Relaxed point defects in SiN3Ga3C (P3m1)

Each is one defect in a periodic cell, named by the atoms that it adds and removes. Nearby atoms may have rearranged, and its site needn't be the most stable one. Unless it was free, the lattice is the bulk crystal's, which may come from another functional.

One interstitial N atom (C12Ga36N37Si12, charge -1), loosely relaxed in r2SCAN+rVV10:
97
Lattice="0 0 10.2995 9.4241 5.441 0 0 10.882 0" pbc="T T T"
Si 0.018 5.402 0.019
Si 9.377 5.422 0.005
Si 3.165 5.474 0.013
Si 4.654 8.162 0.001
Si 3.13 10.908 0.006
Si 6.278 10.867 0.003
Si 7.862 13.544 0.007
Si 4.808 13.591 0.013
N 0.632 1.78 0.235
Si 1.897 2.838 0.191
N 0.026 5.418 1.829
N 6.29 5.433 1.803
N 3.184 5.491 1.822
N 1.581 8.157 1.81
N 4.715 8.169 1.812
N 7.832 8.156 1.758
N 3.142 10.897 1.821
N 6.292 10.864 1.814
N 4.805 13.598 1.827
N 7.874 13.557 1.817
N 9.376 16.23 1.826
N 1.857 2.868 1.98
Ga 0.123 1.84 2.248
Ga 4.726 4.532 2.507
Ga 0.018 7.244 2.507
Ga 6.297 7.24 2.486
Ga 3.157 7.283 2.518
Ga 7.869 9.945 2.488
Ga 1.559 9.98 2.491
Ga 4.715 9.971 2.5
Ga 6.331 12.664 2.527
Ga 7.834 15.377 2.504
Ga 1.63 4.618 2.593
Ga 3.268 12.683 2.592
N 0.031 1.815 4.304
N 4.714 4.525 4.432
N 0.011 7.242 4.428
N 6.283 7.239 4.402
N 3.149 7.251 4.436
N 1.591 9.964 4.412
N 4.719 9.967 4.421
N 7.865 9.975 4.407
N 6.298 12.681 4.442
N 7.843 15.393 4.419
N 1.583 4.556 4.493
N 3.187 12.675 4.492
Ga 0.004 0.009 5.041
Ga 7.881 8.141 5.037
Ga 1.573 2.702 5.092
Ga 6.293 5.432 5.114
Ga 1.574 8.159 5.117
Ga 4.727 8.156 5.108
Ga 3.151 10.862 5.141
Ga 6.292 10.864 5.115
Ga 9.422 10.877 5.144
Ga 7.868 13.594 5.125
Ga 3.161 5.444 5.152
Ga 4.743 13.602 5.15
N 1.556 2.689 7.039
N 6.287 5.427 7.031
N 1.569 8.148 7.031
N 4.701 8.158 7.022
N 7.818 8.16 6.952
N 6.281 10.865 7.03
N 7.859 13.576 7.036
N 9.418 16.284 6.958
N 0.005 5.422 7.059
N 3.15 5.429 7.063
N 3.142 10.874 7.054
N 4.728 13.599 7.057
Ga 6.271 7.246 7.717
Ga 9.365 7.216 7.667
Ga 3.138 7.253 7.744
Ga 7.851 9.944 7.731
Ga 1.553 9.972 7.731
Ga 4.709 9.965 7.749
Ga 6.294 12.673 7.748
Ga 7.865 15.397 7.747
Ga 1.576 4.498 7.757
Ga 4.725 4.526 7.763
Ga 0.004 7.239 7.752
Ga 3.146 12.696 7.755
C 8.975 7.07 9.572
C 6.152 7.238 9.744
C 1.616 4.544 9.789
C 4.719 4.524 9.787
C 0.009 7.218 9.777
C 3.11 7.268 9.766
C 1.552 9.98 9.755
C 4.698 9.968 9.776
C 7.842 9.964 9.762
C 3.283 12.715 9.776
C 6.32 12.653 9.769
C 7.82 15.315 9.775
Si 6.288 5.419 10.292
Si 7.685 8.148 10.254
Si 1.554 8.164 10.296

One interstitial N atom (C12Ga36N37Si12, charge -3), loosely relaxed in r2SCAN+rVV10:
97
Lattice="0 0 10.2995 9.4241 5.441 0 0 10.882 0" pbc="T T T"
Si 4.695 2.711 0.023
Si 0.003 5.444 0.017
Si 3.14 5.443 0.015
Si 6.285 5.44 0.014
Si 1.572 8.185 0.018
Si 4.715 8.165 0.014
Si 7.872 8.152 0.017
Si 6.283 10.881 0.014
Si 7.853 13.607 0.014
N 1.571 2.79 1.733
N 9.365 5.409 1.733
N 3.201 10.85 1.732
N 4.687 2.707 1.819
N 6.275 5.442 1.815
N 3.145 5.452 1.816
N 7.881 8.149 1.812
N 1.573 8.194 1.814
N 4.721 8.156 1.816
N 6.294 10.88 1.815
N 9.423 10.893 1.818
N 7.85 13.597 1.815
Ga 1.572 4.528 2.497
Ga 4.708 4.514 2.513
Ga 7.86 4.54 2.496
Ga 0.021 7.272 2.514
Ga 3.126 7.271 2.513
Ga 6.307 7.266 2.513
Ga 4.706 9.981 2.495
Ga 7.859 9.953 2.515
Ga 6.264 12.704 2.513
Ga 0.098 1.76 2.642
Ga 3.036 1.754 2.643
Ga 1.571 10.085 2.644
N 1.561 11.779 3.648
N 1.572 4.487 4.414
N 4.804 4.593 4.424
N 7.904 4.565 4.412
N 3.152 7.147 4.424
N 6.189 7.306 4.424
N 4.666 10.005 4.412
N 7.763 10.039 4.425
N 9.418 12.589 4.425
N 6.376 12.748 4.424
N 3.437 1.99 4.563
N 9.127 7.442 4.564
N 1.576 9.616 4.57
Ga 1.572 2.581 5.001
Ga 0.14 10.96 4.99
Ga 3.011 10.954 4.996
Ga 3.171 5.352 5.102
Ga 6.352 5.512 5.1
Ga 4.621 8.188 5.102
Ga 9.398 10.792 5.104
Ga 6.217 10.954 5.101
Ga 7.948 13.63 5.099
Ga 4.901 2.832 5.194
Ga 1.573 7.93 5.2
Ga 7.66 8.277 5.195
N 0.014 0.01 6.98
N 1.571 2.708 6.985
N 3.157 5.419 7.03
N 6.295 5.463 7.028
N 4.688 8.162 7.03
N 3.13 10.89 6.982
N 6.271 10.907 7.029
N 9.411 10.862 7.033
N 7.879 13.604 7.028
N 4.775 2.757 7.103
N 1.572 8.086 7.106
N 7.79 8.2 7.103
Ga 3.15 1.819 7.683
Ga 1.571 4.505 7.706
Ga 7.88 4.551 7.703
Ga 9.414 7.26 7.682
Ga 1.569 9.964 7.679
Ga 4.686 9.991 7.704
Ga 4.735 4.553 7.768
Ga 3.148 7.225 7.768
Ga 6.255 7.264 7.766
Ga 7.83 9.996 7.768
Ga 6.311 12.707 7.768
Ga 9.417 12.669 7.768
C 3.144 1.817 9.725
C 7.841 4.528 9.732
C 1.57 4.552 9.735
C 9.423 7.257 9.724
C 1.571 9.976 9.723
C 4.726 9.968 9.733
C 4.712 4.54 9.787
C 3.147 7.254 9.786
C 6.278 7.252 9.785
C 7.855 9.982 9.787
C 6.287 12.694 9.787
C 9.42 12.695 9.787
Si 1.572 2.728 10.278
Si 9.42 5.44 10.281
Si 3.148 10.881 10.278

One interstitial N atom (C12Ga36N37Si12, charge +2, atomic moments summing to 0.7 μB), loosely relaxed in r2SCAN+rVV10:
97
Lattice="0 0 10.2995 9.4241 5.441 0 0 10.882 0" pbc="T T T"
Si 1.572 2.73 0.001
Si 4.746 8.16 0.005
Si 7.862 13.624 0
Si 1.644 7.912 0.082
Si 3.413 10.964 0.076
N 9.42 5.462 1.74
N 1.577 2.73 1.797
N 4.721 2.733 1.798
N 3.148 5.443 1.799
N 0.008 5.451 1.8
N 6.273 5.46 1.794
N 1.587 8.144 1.834
N 4.719 8.176 1.804
N 7.846 8.189 1.796
N 3.176 10.901 1.828
N 6.298 10.904 1.799
N 7.864 13.619 1.796
Ga 3.149 1.856 2.51
Ga 1.574 4.548 2.503
Ga 4.715 4.54 2.506
Ga 7.834 4.541 2.485
Ga 3.184 7.241 2.524
Ga 6.29 7.268 2.503
Ga 9.423 7.298 2.486
Ga 1.574 9.99 2.482
Ga 4.757 9.973 2.522
Ga 7.861 9.996 2.507
Ga 6.288 12.713 2.503
Ga 9.404 12.692 2.512
N 3.142 1.843 4.416
N 4.708 4.548 4.414
N 7.834 4.547 4.39
N 1.568 4.55 4.415
N 3.154 7.265 4.425
N 6.281 7.274 4.412
N 9.418 7.294 4.391
N 1.559 10 4.405
N 4.724 9.989 4.423
N 7.855 10 4.415
N 6.281 12.717 4.414
N 9.416 12.709 4.417
Ga 9.378 5.488 5.028
Ga 1.569 2.741 5.105
Ga 4.718 2.743 5.11
Ga 3.14 5.446 5.106
Ga 0.001 5.453 5.109
Ga 6.269 5.463 5.097
Ga 1.571 8.153 5.062
Ga 4.72 8.177 5.114
Ga 7.842 8.191 5.098
Ga 3.166 10.915 5.06
Ga 6.293 10.909 5.105
Ga 7.85 13.621 5.103
N 1.567 2.731 7.027
N 4.709 2.735 7.027
N 0.002 5.464 7.026
N 3.129 5.458 7.02
N 6.257 5.468 7.012
N 9.344 5.506 6.953
N 1.57 8.176 7.01
N 4.704 8.184 7.031
N 7.833 8.199 7.013
N 3.148 10.904 7.006
N 6.28 10.912 7.019
N 7.858 13.628 7.025
Ga 1.513 10.031 7.334
Ga 3.141 1.836 7.721
Ga 4.697 4.55 7.714
Ga 1.566 4.551 7.725
Ga 7.807 4.556 7.7
Ga 3.149 7.261 7.714
Ga 6.278 7.275 7.721
Ga 9.396 7.311 7.703
Ga 4.729 9.991 7.711
Ga 7.848 10.006 7.716
Ga 6.282 12.717 7.724
Ga 9.418 12.711 7.72
N 1.047 10.337 9.378
C 4.704 4.525 9.745
C 7.766 4.554 9.739
C 9.372 7.353 9.742
C 4.813 9.975 9.75
C 7.872 10.015 9.747
C 1.579 4.533 9.756
C 3.205 7.196 9.753
C 0.023 7.268 9.759
C 6.286 7.269 9.755
C 3.156 12.691 9.759
C 6.303 12.717 9.756
C 1.994 9.742 9.934
Si 4.739 2.739 10.294
Si 0.012 5.434 10.295
Si 3.159 5.395 10.294
Si 6.222 5.461 10.292
Si 9.131 5.63 10.293
Si 7.819 8.234 10.293
Si 6.348 10.918 10.293

One interstitial N atom (C12Ga36N37Si12, charge -2, atomic moments summing to 0.8 μB), loosely relaxed in r2SCAN+rVV10:
97
Lattice="0 0 10.2995 9.4241 5.441 0 0 10.882 0" pbc="T T T"
Si 1.571 2.708 0.005
Si 0.002 5.433 0.017
Si 3.139 5.434 0.015
Si 6.284 5.435 0.009
Si 7.867 8.147 0.018
Si 1.571 8.166 -0.001
Si 4.714 8.159 0.007
Si 6.283 10.875 0.01
Si 4.698 13.588 0.026
Si 7.853 13.599 0.007
N 3.192 10.838 1.74
N 9.37 16.279 1.734
N 1.57 2.738 1.788
N 0 5.437 1.82
N 3.141 5.437 1.818
N 6.276 5.435 1.812
N 7.879 8.141 1.817
N 1.571 8.162 1.797
N 4.718 8.151 1.812
N 6.291 10.875 1.814
N 4.685 13.58 1.827
N 7.849 13.591 1.812
Ga 1.571 4.516 2.507
Ga 4.708 4.512 2.511
Ga 0.011 7.256 2.506
Ga 3.132 7.257 2.506
Ga 6.3 7.258 2.507
Ga 4.712 9.971 2.496
Ga 7.856 9.951 2.513
Ga 6.266 12.697 2.511
Ga 7.854 15.412 2.494
Ga 0.064 1.741 2.619
Ga 1.569 10.015 2.551
Ga 3.063 12.615 2.631
N 1.548 11.649 3.7
N 1.573 4.531 4.425
N 4.793 4.604 4.423
N 7.904 4.581 4.412
N 3.161 7.181 4.419
N 6.225 7.315 4.423
N 4.674 10.019 4.414
N 7.776 10.056 4.423
N 9.414 12.626 4.42
N 6.345 12.758 4.426
N 3.361 2.012 4.547
N 9.208 7.474 4.54
N 1.592 9.658 4.51
Ga 0.11 0.089 5.016
Ga 3.045 10.961 5.027
Ga 1.575 2.671 5.079
Ga 3.175 5.386 5.107
Ga 6.343 5.517 5.103
Ga 4.648 8.198 5.101
Ga 9.397 10.829 5.11
Ga 6.228 10.96 5.107
Ga 7.923 13.641 5.1
Ga 4.86 2.84 5.182
Ga 1.576 7.958 5.173
Ga 7.705 8.289 5.178
N 0.015 0.02 6.983
N 1.573 2.724 7.024
N 3.153 5.428 7.033
N 6.293 5.465 7.027
N 4.695 8.168 7.026
N 3.13 10.901 6.99
N 6.274 10.907 7.031
N 9.414 10.871 7.037
N 7.873 13.609 7.024
N 4.762 2.755 7.091
N 1.572 8.111 7.074
N 7.806 8.197 7.086
Ga 3.152 1.825 7.709
Ga 1.57 4.524 7.731
Ga 7.874 4.552 7.703
Ga 9.415 7.267 7.704
Ga 1.57 9.973 7.686
Ga 4.692 9.992 7.707
Ga 4.731 4.555 7.766
Ga 3.149 7.237 7.756
Ga 6.262 7.267 7.758
Ga 7.834 9.996 7.766
Ga 6.305 12.71 7.763
Ga 9.417 12.68 7.756
C 9.422 7.249 9.74
C 1.57 9.967 9.726
C 4.724 9.964 9.734
C 3.144 12.691 9.745
C 7.841 15.404 9.73
C 1.57 4.532 9.762
C 4.711 4.531 9.787
C 3.147 7.245 9.776
C 6.279 7.247 9.779
C 7.855 9.974 9.786
C 6.285 12.689 9.785
C 9.419 12.685 9.776
Si 3.15 10.872 10.276
Si 9.415 16.312 10.274

One interstitial C atom (C13Ga36N36Si12, charge +2), loosely relaxed in r2SCAN+rVV10:
97
Lattice="0 0 10.2995 9.4241 5.441 0 0 10.882 0" pbc="T T T"
Si 6.241 5.415 0.018
Si 3.169 5.501 0.014
Si 1.548 8.132 0.009
Si 4.631 8.176 0.012
Si 3.126 10.878 0.02
Si 6.246 10.874 0.009
Si 9.417 10.871 0.021
Si 7.822 13.521 0.01
Si 4.772 13.596 0.015
Si 1.905 2.92 0.054
Si 7.569 8.224 0.078
Si 9.334 16.033 0.08
N 1.597 2.737 1.791
N 6.268 5.433 1.816
N 3.142 5.453 1.816
N 1.551 8.152 1.813
N 4.687 8.162 1.816
N 7.817 8.153 1.822
N 3.121 10.878 1.816
N 6.266 10.868 1.813
N 9.412 10.868 1.817
N 4.72 13.598 1.817
N 7.839 13.578 1.815
N 9.396 16.292 1.826
Ga 0 1.812 2.479
Ga 4.697 4.527 2.52
Ga 1.568 4.563 2.52
Ga 6.232 7.231 2.531
Ga 3.123 7.26 2.527
Ga 1.573 9.953 2.523
Ga 4.696 9.969 2.519
Ga 7.839 9.99 2.522
Ga 3.162 12.678 2.519
Ga 6.274 12.676 2.526
Ga 9.41 12.687 2.52
Ga 7.804 15.382 2.532
N 1.564 4.544 4.424
N 4.702 4.527 4.431
N 6.257 7.242 4.434
N 3.126 7.252 4.434
N 9.42 7.251 4.407
N 1.566 9.964 4.429
N 4.699 9.971 4.431
N 7.843 9.975 4.427
N 3.149 12.686 4.423
N 6.276 12.683 4.434
N 9.415 12.685 4.431
N 7.833 15.402 4.434
Ga 1.592 2.731 5.057
Ga 3.142 5.443 5.119
Ga 6.267 5.43 5.127
Ga 1.558 8.149 5.123
Ga 4.689 8.162 5.12
Ga 7.82 8.164 5.074
Ga 3.134 10.875 5.122
Ga 6.267 10.875 5.122
Ga 9.413 10.877 5.123
Ga 4.717 13.599 5.118
Ga 7.846 13.585 5.118
Ga 9.412 16.292 5.077
N 1.611 2.742 6.992
N 3.147 5.447 7.034
N 6.278 5.435 7.046
N 1.555 8.155 7.04
N 4.7 8.163 7.034
N 7.825 8.162 7.014
N 3.123 10.879 7.044
N 6.269 10.869 7.039
N 9.416 10.867 7.045
N 4.719 13.602 7.034
N 7.848 13.586 7.032
N 9.409 16.3 7.019
Ga 0.009 1.821 7.401
Ga 4.703 4.528 7.739
Ga 1.581 4.558 7.723
Ga 6.25 7.245 7.726
Ga 3.131 7.26 7.731
Ga 1.561 9.96 7.733
Ga 4.697 9.968 7.739
Ga 7.837 9.976 7.731
Ga 3.165 12.69 7.721
Ga 6.279 12.681 7.732
Ga 9.412 12.686 7.74
Ga 7.829 15.386 7.727
C 0.51 2.132 9.53
C 4.695 4.524 9.774
C 1.615 4.624 9.762
C 6.16 7.235 9.764
C 3.111 7.28 9.762
C 7.831 9.949 9.771
C 1.536 9.966 9.771
C 4.68 9.971 9.771
C 3.229 12.689 9.76
C 6.282 12.654 9.762
C 9.405 12.669 9.772
C 7.773 15.312 9.766
C 8.904 6.94 9.85

One interstitial C atom (C13Ga36N36Si12, charge +4), loosely relaxed in r2SCAN+rVV10:
97
Lattice="0 0 10.2995 9.4241 5.441 0 0 10.882 0" pbc="T T T"
Si 1.572 2.729 0.014
Si 4.746 2.739 0.041
Si 3.162 5.441 0.018
Si 9.421 5.438 0.018
Si 6.278 5.457 0.017
Si 1.574 8.124 0.038
Si 4.705 8.147 0.02
Si 7.823 8.181 0.038
Si 3.151 10.878 0.014
Si 6.294 10.899 0.019
Si 9.409 10.882 0.02
Si 7.866 13.588 0.017
N 0.001 -0.001 1.81
N 1.572 2.723 1.807
N 4.731 2.731 1.824
N 0.002 5.435 1.814
N 3.145 5.434 1.812
N 6.291 5.445 1.812
N 1.574 8.14 1.821
N 4.708 8.165 1.814
N 7.837 8.173 1.821
N 3.145 10.88 1.806
N 6.28 10.888 1.813
N 7.863 13.606 1.812
Ga 3.156 1.822 2.466
Ga 1.573 4.541 2.496
Ga 4.721 4.542 2.506
Ga 7.849 4.531 2.496
Ga 3.148 7.245 2.506
Ga 6.275 7.256 2.506
Ga 9.408 7.264 2.466
Ga 1.572 9.956 2.466
Ga 4.72 9.973 2.496
Ga 7.85 9.984 2.506
Ga 6.295 12.699 2.505
Ga 9.422 12.687 2.506
N 3.159 1.824 4.392
N 1.571 4.539 4.434
N 4.718 4.54 4.421
N 7.85 4.532 4.434
N 3.144 7.247 4.422
N 6.273 7.256 4.421
N 9.406 7.264 4.392
N 1.57 9.955 4.392
N 4.716 9.973 4.434
N 7.848 9.981 4.422
N 6.291 12.698 4.421
N 9.421 12.686 4.421
Ga 1.571 2.723 4.949
Ga 9.423 5.44 4.95
Ga 3.144 10.881 4.949
Ga 4.734 2.733 5.075
Ga 3.153 5.44 5.089
Ga 6.279 5.451 5.088
Ga 1.569 8.137 5.075
Ga 4.705 8.153 5.09
Ga 7.832 8.172 5.075
Ga 6.288 10.892 5.089
Ga 9.413 10.88 5.09
Ga 7.86 13.594 5.089
C 1.567 0.905 6.891
N 1.566 2.283 6.948
N 2.76 11.098 6.948
N 0.371 0.215 6.952
N 3.153 5.401 7.016
N 6.316 5.466 7.016
N 1.569 8.072 6.999
N 4.671 8.175 7.017
N 7.774 8.205 6.999
N 9.416 10.838 7.018
N 6.255 10.912 7.016
N 4.786 13.644 7
N 7.892 13.617 7.016
Ga 3.15 7.222 7.75
Ga 6.246 7.258 7.749
Ga 9.41 12.661 7.75
Ga 7.698 4.444 7.813
Ga 4.736 4.557 7.75
Ga 1.573 4.725 7.814
Ga 4.881 9.88 7.814
Ga 7.83 9.998 7.75
Ga 6.315 12.705 7.751
Ga 3.373 1.947 7.877
Ga 9.187 7.391 7.877
Ga 1.571 9.702 7.877
C 3.158 1.823 9.805
C 1.572 4.527 9.769
C 4.723 4.536 9.766
C 7.864 4.539 9.77
C 0.004 7.245 9.765
C 3.142 7.246 9.765
C 6.276 7.261 9.765
C 9.409 7.263 9.803
C 1.572 9.957 9.803
C 4.708 9.979 9.769
C 7.846 9.979 9.766
C 6.291 12.703 9.767

One interstitial C atom (C13Ga36N36Si12, charge -2), loosely relaxed in r2SCAN+rVV10:
97
Lattice="0 0 10.2995 9.4241 5.441 0 0 10.882 0" pbc="T T T"
Si 6.332 5.441 0.001
Si 1.596 8.107 0.004
Si 7.875 8.158 0.022
Si 3.086 10.88 0.008
Si 6.231 10.898 0.006
Si 7.795 13.515 0.005
C 9.169 6.782 0.195
Si 9.376 15.976 0.18
N 4.7 2.726 1.809
N 1.623 2.805 1.757
N 6.296 5.435 1.817
N 3.168 5.456 1.807
N 1.6 8.086 1.814
N 4.7 8.163 1.804
N 7.763 8.281 1.846
N 3.102 10.872 1.82
N 6.22 10.899 1.815
N 9.415 10.889 1.804
N 7.793 13.507 1.818
N 9.398 15.938 1.975
Ga 9.4 7.137 2.166
Ga 3.104 1.824 2.466
Ga 4.709 4.536 2.493
Ga 1.568 4.56 2.478
Ga 3.165 7.235 2.513
Ga 6.292 7.267 2.483
Ga 4.689 9.969 2.499
Ga 7.822 10.029 2.499
Ga 6.226 12.67 2.525
Ga 9.413 12.693 2.497
Ga 1.608 9.874 2.576
Ga 7.772 15.301 2.58
N 9.417 7.226 4.268
N 4.704 4.531 4.418
N 1.561 4.56 4.397
N 6.256 7.239 4.405
N 3.137 7.254 4.432
N 4.7 9.972 4.423
N 7.842 10.008 4.416
N 3.146 12.682 4.389
N 6.261 12.69 4.442
N 9.414 12.701 4.426
N 1.587 9.951 4.482
N 7.81 15.388 4.485
Ga 1.545 2.712 4.999
Ga 7.863 8.154 5.003
Ga 4.688 2.721 5.115
Ga 3.134 5.436 5.109
Ga 6.264 5.445 5.137
Ga 9.41 5.455 5.072
Ga 1.563 8.144 5.145
Ga 4.712 8.161 5.113
Ga 3.138 10.886 5.13
Ga 6.272 10.872 5.127
Ga 9.414 10.881 5.116
Ga 7.839 13.58 5.146
N 1.609 2.764 6.909
N 7.82 8.186 6.92
N 4.705 2.726 7.03
N 6.28 5.443 7.049
N 3.154 5.455 7.019
N 9.41 5.469 7.025
N 4.707 8.173 7.026
N 3.125 10.887 7.046
N 6.264 10.882 7.036
N 9.413 10.879 7.033
N 1.559 8.154 7.053
N 7.847 13.587 7.05
Ga 0.01 1.9 7.625
Ga 3.11 1.831 7.725
Ga 1.576 4.542 7.725
Ga 3.147 7.26 7.742
Ga 6.299 7.273 7.724
Ga 6.264 12.689 7.747
Ga 4.71 4.539 7.753
Ga 1.54 9.982 7.756
Ga 4.695 9.981 7.753
Ga 7.839 9.954 7.761
Ga 9.414 12.683 7.764
Ga 7.858 15.412 7.755
C 0.087 2.372 9.479
C 1.64 4.67 9.748
C 6.285 7.267 9.742
C 3.129 1.821 9.755
C 4.725 4.543 9.776
C 3.178 7.268 9.759
C 1.571 9.888 9.775
C 4.675 9.984 9.776
C 7.784 10.039 9.786
C 6.225 12.675 9.761
C 9.412 12.682 9.782
C 7.797 15.264 9.766
Si 1.626 2.87 10.244
Si 4.7 2.727 10.298
Si 3.188 5.492 10.297
Si 4.722 8.175 10.287
Si 9.409 10.878 10.291

One interstitial C atom (C13Ga36N36Si12, charge -4), loosely relaxed in r2SCAN+rVV10:
97
Lattice="0 0 10.2995 9.4241 5.441 0 0 10.882 0" pbc="T T T"
Si 4.694 2.712 0.024
Si 0.005 5.443 0.017
Si 3.138 5.444 0.016
Si 6.287 5.441 0.016
Si 7.877 8.15 0.018
Si 1.571 8.188 0.017
Si 4.717 8.166 0.018
Si 6.284 10.88 0.017
Si 7.853 13.608 0.017
N 1.572 2.793 1.71
N 9.364 5.407 1.71
N 3.204 10.848 1.709
N 4.69 2.708 1.815
N -0.001 5.449 1.815
N 3.145 5.448 1.814
N 6.279 5.445 1.814
N 7.882 8.149 1.808
N 1.574 8.193 1.808
N 4.718 8.158 1.815
N 6.29 10.883 1.814
N 7.854 13.599 1.815
Ga 1.571 4.512 2.497
Ga 4.714 4.513 2.516
Ga 7.874 4.548 2.497
Ga 0.027 7.271 2.517
Ga 3.12 7.27 2.516
Ga 6.309 7.272 2.517
Ga 7.855 9.95 2.516
Ga 4.693 9.988 2.498
Ga 6.264 12.709 2.517
Ga 0.109 1.752 2.68
Ga 3.031 1.751 2.683
Ga 1.572 10.102 2.681
C 1.568 0.906 3.76
N 1.57 4.471 4.413
N 4.836 4.615 4.421
N 7.911 4.568 4.413
N 3.154 7.106 4.42
N 6.151 7.32 4.421
N 4.656 10.008 4.414
N 7.731 10.062 4.42
N 9.414 12.551 4.422
N 6.414 12.763 4.421
N 3.526 2.037 4.576
N 9.036 7.48 4.577
N 1.572 9.529 4.579
Ga 0.154 0.09 4.989
Ga 1.57 2.542 4.985
Ga 2.985 10.972 4.985
Ga 3.18 5.314 5.095
Ga 6.374 5.537 5.095
Ga 4.585 8.193 5.097
Ga 9.388 10.758 5.097
Ga 6.191 10.979 5.095
Ga 7.982 13.635 5.096
Ga 4.965 2.867 5.206
Ga 1.573 7.865 5.206
Ga 7.597 8.313 5.205
N 0.011 0.007 6.98
N 1.571 2.71 6.977
N 3.161 5.413 7.026
N 6.299 5.47 7.027
N 4.679 8.162 7.028
N 3.132 10.889 6.977
N 6.267 10.914 7.026
N 9.406 10.854 7.029
N 7.886 13.603 7.027
N 4.793 2.768 7.117
N 1.571 8.066 7.113
N 7.771 8.211 7.112
Ga 3.155 1.823 7.663
Ga 1.571 4.502 7.698
Ga 7.882 4.552 7.7
Ga 9.408 7.265 7.661
Ga 1.571 9.957 7.661
Ga 4.683 9.993 7.698
Ga 4.741 4.56 7.772
Ga 3.148 7.217 7.772
Ga 6.247 7.267 7.769
Ga 7.823 10.002 7.771
Ga 6.318 12.708 7.773
Ga 9.416 12.66 7.77
C -0.001 1.817 9.708
C 3.148 1.818 9.711
C 7.837 4.525 9.724
C 1.571 4.557 9.723
C 1.572 9.973 9.708
C 4.732 9.965 9.724
C 4.712 4.544 9.789
C 3.15 7.255 9.787
C 6.278 7.252 9.785
C 7.856 9.983 9.787
C 6.288 12.693 9.79
C 9.417 12.695 9.786
Si 1.573 2.729 10.268
Si 9.421 5.439 10.27
Si 3.15 10.881 10.268

One interstitial C atom (C13Ga36N36Si12, charge +1, atomic moments summing to 0.6 μB), loosely relaxed in r2SCAN+rVV10:
97
Lattice="0 0 10.2995 9.4241 5.441 0 0 10.882 0" pbc="T T T"
Si 6.246 5.414 0.014
Si 3.173 5.499 0.013
Si 1.543 8.135 0.013
Si 4.627 8.174 0.011
Si 7.593 8.167 0.045
Si 3.125 10.88 0.014
Si 6.251 10.866 0.005
Si 9.422 10.855 0.011
Si 7.826 13.529 0.012
Si 4.77 13.591 0.011
Si 9.339 16.091 0.115
N 1.587 2.717 1.763
N 3.148 5.448 1.818
N 6.272 5.426 1.819
N 1.551 8.144 1.821
N 7.808 8.145 1.82
N 4.68 8.159 1.82
N 3.121 10.869 1.816
N 6.265 10.865 1.813
N 9.412 10.86 1.813
N 4.721 13.594 1.817
N 7.838 13.574 1.822
N 9.405 16.26 1.88
Ga 1.569 4.541 2.494
Ga 4.7 4.523 2.518
Ga 6.232 7.229 2.521
Ga 9.417 7.242 2.466
Ga 3.12 7.251 2.53
Ga 1.579 9.941 2.542
Ga 4.696 9.967 2.517
Ga 7.838 9.973 2.506
Ga 3.153 12.676 2.499
Ga 6.274 12.67 2.525
Ga 9.409 12.677 2.519
Ga 7.808 15.375 2.548
N 1.567 4.544 4.403
N 4.704 4.525 4.431
N 6.253 7.238 4.428
N 3.124 7.253 4.438
N 9.42 7.253 4.399
N 1.568 9.962 4.447
N 4.701 9.969 4.431
N 7.843 9.973 4.418
N 3.152 12.68 4.406
N 6.279 12.683 4.436
N 9.415 12.683 4.435
N 7.833 15.401 4.451
Ga 1.595 2.73 5.041
Ga 3.139 5.44 5.116
Ga 6.267 5.43 5.135
Ga 1.557 8.149 5.135
Ga 4.69 8.159 5.121
Ga 7.82 8.16 5.067
Ga 3.136 10.875 5.125
Ga 6.272 10.872 5.122
Ga 9.416 10.868 5.117
Ga 4.714 13.596 5.114
Ga 7.847 13.585 5.131
Ga 9.413 16.304 5.092
N 1.638 2.755 6.954
N 3.15 5.455 7.03
N 9.413 5.451 7.028
N 4.696 8.166 7.033
N 7.812 8.165 6.995
N 3.127 10.88 7.044
N 6.273 10.876 7.038
N 9.418 10.865 7.042
N 4.723 13.603 7.03
N 7.853 13.597 7.043
N 6.28 5.436 7.051
N 1.551 8.164 7.05
Ga 0.02 1.873 7.451
Ga 4.704 4.529 7.741
Ga 1.586 4.551 7.731
Ga 6.249 7.248 7.732
Ga 3.128 7.264 7.739
Ga 1.554 9.977 7.747
Ga 4.7 9.971 7.741
Ga 7.84 9.967 7.736
Ga 3.164 12.693 7.722
Ga 6.281 12.688 7.738
Ga 9.413 12.684 7.747
Ga 7.846 15.407 7.744
C 0.413 2.285 9.404
C 4.7 4.521 9.774
C 1.638 4.63 9.768
C 6.13 7.231 9.765
C 3.104 7.282 9.768
C 7.825 9.934 9.772
C 1.534 9.969 9.787
C 4.68 9.969 9.773
C 3.241 12.686 9.758
C 6.287 12.654 9.767
C 9.403 12.664 9.777
C 7.787 15.32 9.781
C 8.93 6.937 9.927
Si 1.854 2.873 10.292
